Relaxed structures: Im-3m Li(111) on R-3c Zr3O(0001)

4 cells of Li(111) on 3 of Zr3O(0001), with [01-1] along [10-10]; the film is strained by −0.5% and −0.5% in the plane and +0.4% along its normal. The learned potential PET-MAD placed the film on the substrate, for up to three pairs of terminations. DFT then relaxed up to 6 Å on each side of the interface, with the rest of the substrate held and the rest of the film rigid, and the same atoms of each slab alone.

The interface (Li48O15Zr45), relaxed in r2SCAN+rVV10:
108
Lattice="0 9.7751 0 -8.4655 -4.8875 0 0 0 36" pbc="T T F"
Zr -7.518 -3.249 6.526
Zr -4.679 -1.619 6.521
Zr -7.533 -0.028 6.519
Zr -1.889 -0.028 6.519
Zr -4.696 1.639 6.526
Zr -7.501 3.268 6.521
Zr -1.857 3.268 6.521
Zr -4.711 4.859 6.519
Zr -1.874 6.527 6.526
O -8.463 -1.633 7.816
O -5.641 3.255 7.816
O -2.819 8.142 7.816
Zr -6.533 1.628 9.049
Zr -0.89 1.628 9.049
Zr -3.712 6.515 9.049
Zr -6.616 -1.591 9.061
Zr -3.784 -0.059 9.06
Zr -3.794 3.297 9.061
Zr -6.605 4.829 9.06
Zr -0.962 4.829 9.06
Zr -0.972 8.185 9.061
O -5.646 0.003 10.339
O -0.002 0.003 10.339
O -2.824 4.89 10.339
Zr -7.503 -3.297 11.638
Zr -4.748 -1.629 11.638
Zr -7.503 0.039 11.638
Zr -1.859 0.039 11.638
Zr -4.681 1.591 11.638
Zr -7.569 3.258 11.638
Zr -1.926 3.258 11.638
Zr -4.681 4.926 11.638
Zr -1.859 6.478 11.638
O -5.644 -3.251 12.942
O -2.812 1.631 12.935
O -0.001 6.513 12.941
Zr -3.695 0.007 14.225
Zr -6.615 1.665 14.232
Zr -0.961 1.693 14.246
Zr -3.793 3.209 14.214
Zr -6.565 4.899 14.222
Zr -3.772 6.567 14.229
Zr -0.958 8.086 14.248
Zr -6.61 -1.658 14.255
Zr -0.894 4.906 14.265
O -5.657 3.254 15.472
O -0.003 3.28 15.536
O -2.806 8.151 15.508
Zr -4.685 -1.554 16.728
Zr -1.798 -0.013 16.723
Zr -4.743 1.602 16.708
Zr -4.68 4.879 16.655
Zr -7.548 -3.266 16.756
Zr -7.479 -0.01 16.836
Zr -7.482 3.321 16.808
Zr -1.903 3.328 16.766
Zr -1.94 6.51 16.841
O -8.417 -4.827 18.042
O -5.567 0.009 18.042
O -2.983 4.856 18.017
Li -3.839 -0.094 19.041
Li -4.076 3.553 19.019
Li -0.728 1.47 19.134
Li -3.891 6.295 19.066
Li -0.858 8.584 19.137
Li -6.331 -1.383 19.267
Li -5.958 1.513 19.299
Li -1.746 4.507 19.39
Li -6.776 4.924 19.354
Li -8.418 1.186 19.804
Li -2.87 1.983 20.77
Li -2.639 7.762 20.915
Li -8.447 -1.818 21.501
Li -4.027 4.96 21.706
Li -8.139 3.051 21.806
Li -4.595 -0.002 21.874
Li -5.631 -2.523 22.183
Li -5.47 2.672 22.349
Li -1.366 0.334 22.474
Li -1.394 5.438 22.462
Li -7.076 0.306 23.381
Li -7.02 5.206 23.535
Li -2.698 2.832 23.566
Li -2.852 7.705 23.695
Li -8.432 -2.089 24.655
Li -4.199 0.355 24.655
Li -8.432 2.799 24.655
Li -4.199 5.242 24.655
Li -5.606 -2.084 25.53
Li -1.374 0.36 25.53
Li -5.606 2.804 25.53
Li -1.374 5.247 25.53
Li -7.017 0.361 26.663
Li -2.785 2.805 26.663
Li -7.017 5.249 26.663
Li -2.785 7.693 26.663
Li -8.427 -2.086 27.688
Li -4.194 0.357 27.688
Li -8.427 2.801 27.688
Li -4.194 5.245 27.688
Li -5.609 -2.081 28.351
Li -1.376 0.363 28.351
Li -5.609 2.807 28.351
Li -1.376 5.25 28.351
Li -7.017 0.363 29.706
Li -2.785 2.807 29.706
Li -7.017 5.251 29.706
Li -2.785 7.694 29.706

The strained slab of Im-3m Li(111) alone (Li48), relaxed in r2SCAN+rVV10:
48
Lattice="0 9.7751 0 -8.4655 -4.8875 0 0 0 25.6" pbc="T T F"
Li -8.409 -2.076 7.175
Li -4.188 0.363 7.174
Li -8.408 2.81 7.175
Li -4.183 5.253 7.174
Li -5.593 -2.084 8.433
Li -1.363 0.364 8.422
Li -5.59 2.807 8.431
Li -1.36 5.251 8.427
Li -7.002 0.364 9.125
Li -2.769 2.809 9.126
Li -7.007 5.25 9.129
Li -2.769 7.696 9.127
Li -8.413 -2.075 10.238
Li -4.18 0.368 10.238
Li -8.413 2.808 10.236
Li -4.18 5.254 10.236
Li -5.591 -2.08 11.315
Li -1.358 0.362 11.311
Li -5.594 2.811 11.316
Li -1.362 5.254 11.314
Li -7.003 0.366 12.226
Li -2.77 2.81 12.226
Li -7.003 5.257 12.229
Li -2.77 7.7 12.229
Li -8.414 -2.075 13.32
Li -4.181 0.368 13.32
Li -8.414 2.812 13.32
Li -4.181 5.256 13.32
Li -5.589 -2.07 14.195
Li -1.356 0.373 14.195
Li -5.589 2.817 14.195
Li -1.356 5.261 14.195
Li -7 0.375 15.329
Li -2.767 2.819 15.329
Li -7 5.262 15.329
Li -2.767 7.706 15.329
Li -8.409 -2.073 16.354
Li -4.177 0.371 16.354
Li -8.409 2.815 16.354
Li -4.177 5.258 16.354
Li -5.591 -2.067 17.016
Li -1.358 0.376 17.016
Li -5.591 2.82 17.016
Li -1.358 5.264 17.016
Li -7 0.377 18.372
Li -2.767 2.82 18.372
Li -7 5.264 18.372
Li -2.767 7.708 18.372

The interface (Li48O15Zr45), relaxed in r2SCAN+rVV10:
108
Lattice="0 9.7751 0 -8.4655 -4.8875 0 0 0 38.4" pbc="T T F"
O -8.463 1.625 7.195
O -2.82 1.625 7.195
O -5.642 6.513 7.195
Zr -7.455 -3.24 8.204
Zr -4.714 -1.706 8.206
Zr -7.583 0.042 8.199
Zr -1.939 0.042 8.199
Zr -4.634 1.647 8.204
Zr -7.536 3.182 8.206
Zr -1.893 3.182 8.206
Zr -4.761 4.929 8.199
Zr -1.812 6.535 8.204
O -8.461 -1.634 9.477
O -5.639 3.254 9.477
O -2.818 8.141 9.477
Zr -6.614 -1.59 10.73
Zr -3.787 -0.058 10.726
Zr -6.532 1.625 10.723
Zr -0.888 1.625 10.723
Zr -3.792 3.298 10.73
Zr -6.609 4.83 10.726
Zr -0.966 4.83 10.726
Zr -3.71 6.513 10.723
Zr -0.97 8.185 10.73
O -5.644 0 12.01
O 0 0 12.01
O -2.822 4.888 12.01
Zr -7.503 -3.297 13.305
Zr -4.748 -1.629 13.305
Zr -7.503 0.039 13.305
Zr -1.859 0.039 13.305
Zr -4.681 1.591 13.305
Zr -7.569 3.258 13.305
Zr -1.926 3.258 13.305
Zr -4.681 4.926 13.305
Zr -1.859 6.478 13.305
O -5.641 -3.256 14.613
O -8.463 1.631 14.607
O -2.819 1.631 14.608
Zr -6.606 -1.677 15.913
Zr -3.712 -0.005 15.893
Zr -6.612 1.688 15.901
Zr -0.955 1.687 15.893
Zr -3.797 3.219 15.893
Zr -6.528 4.898 15.911
Zr -0.88 4.895 15.895
Zr -3.792 6.568 15.915
Zr -0.972 8.096 15.897
O -8.46 -1.62 17.18
O -2.82 -1.629 17.18
O -5.648 3.265 17.181
Zr -7.517 0.003 18.416
Zr -1.88 0.03 18.371
Zr -4.681 1.62 18.372
Zr -7.528 3.275 18.42
Zr -1.896 3.252 18.372
Zr -1.875 6.515 18.417
Zr -7.546 -3.26 18.46
Zr -4.684 -1.597 18.472
Zr -4.686 4.867 18.471
Li -5.68 -3.238 20.85
Li -6.125 1.677 20.793
Li -1.2 4.484 20.792
Li -1.23 8.568 20.796
Li -2.869 1.665 20.961
Li -7.002 4.274 21.149
Li -3.047 6.527 21.142
Li -6.981 -0.945 21.164
Li -4.183 -0.652 21.539
Li -0.205 1.655 21.519
Li -4.195 3.965 21.579
Li -0.03 6.545 22.204
Li -1.498 -0.654 23.434
Li -5.562 1.627 23.435
Li -1.529 4.003 23.43
Li -5.688 -3.205 23.486
Li -7.12 4.043 24.042
Li -2.812 6.556 24.043
Li -7.144 -0.734 24.077
Li -2.875 1.66 24.178
Li -4.301 -0.831 25.08
Li -0.01 1.649 25.072
Li -4.31 4.138 25.07
Li -0.06 6.55 25.197
Li -5.707 -3.245 26.335
Li -1.474 -0.801 26.335
Li -5.707 1.642 26.335
Li -1.474 4.086 26.335
Li -7.114 -0.796 27.21
Li -2.882 1.647 27.21
Li -7.114 4.091 27.21
Li -2.882 6.535 27.21
Li -4.293 -0.795 28.343
Li -0.06 1.649 28.343
Li -4.293 4.093 28.343
Li -0.06 6.536 28.343
Li -5.702 -3.243 29.368
Li -1.47 -0.799 29.368
Li -5.702 1.645 29.368
Li -1.47 4.089 29.368
Li -7.117 -0.793 30.03
Li -2.884 1.65 30.03
Li -7.117 4.094 30.03
Li -2.884 6.538 30.03
Li -4.293 -0.793 31.386
Li -0.06 1.651 31.386
Li -4.293 4.094 31.386
Li -0.06 6.538 31.386
